Relaxed structures: Fd-3m TiW(100) [bcc (100)] on Fm-3m LaTe(100)

1 cell of TiW(100) on 1 of LaTe(100), with [01-1] along [011]; the film is strained by +2.0% and +2.0% in the plane and −2.6% along its normal. The learned potential PET-MAD placed the film on the substrate, for up to three pairs of terminations. DFT then relaxed up to 6 Å on each side of the interface, with the rest of the substrate held and the rest of the film rigid, and the same atoms of each slab alone.

The interface (4 La, 4 Te, 8 Ti and 8 W atoms), relaxed in r2SCAN+rVV10:
24
Lattice="4.5725 0 0 0 4.5725 0 0 0 35.84" pbc="T T F"
Te 0.015 4.565 6.506
La 2.302 2.28 6.919
La 0.008 4.566 9.839
Te 2.295 2.281 9.994
Te 0.014 0.018 13.02
La 2.3 2.305 13.209
La 0.022 0.049 16.2
Te 2.308 2.335 16.783
Ti 0.022 2.341 18.605
W 2.313 0.052 18.667
W 0.023 0.054 20.048
Ti 2.31 2.34 20.07
Ti 2.311 0.055 21.59
W 0.023 2.341 21.602
Ti 0.025 0.056 23.18
W 2.31 2.342 23.188
W 2.31 0.056 24.691
Ti 0.023 2.342 24.691
W 0.022 0.054 26.227
Ti 2.309 2.341 26.26
Ti 2.309 0.052 27.832
W 0.024 2.34 27.812
W 2.316 2.336 29.119
Ti 0.017 0.06 29.345

The strained slab of Fd-3m TiW(100) [bcc (100)] alone (8 Ti and 8 W atoms), relaxed in r2SCAN+rVV10:
16
Lattice="4.5725 0 0 0 4.5725 0 0 0 24" pbc="T T F"
Ti 0.018 2.355 6.619
W 2.324 0.065 6.878
W 0.029 0.066 8.143
Ti 2.315 2.353 8.066
Ti 2.314 0.067 9.65
W 0.029 2.353 9.673
Ti 0.027 0.067 11.248
W 2.315 2.353 11.249
W 2.314 0.067 12.765
Ti 0.028 2.353 12.765
W 0.027 0.065 14.301
Ti 2.314 2.351 14.334
Ti 2.314 0.063 15.906
W 0.029 2.351 15.886
W 2.321 2.347 17.192
Ti 0.021 0.071 17.419
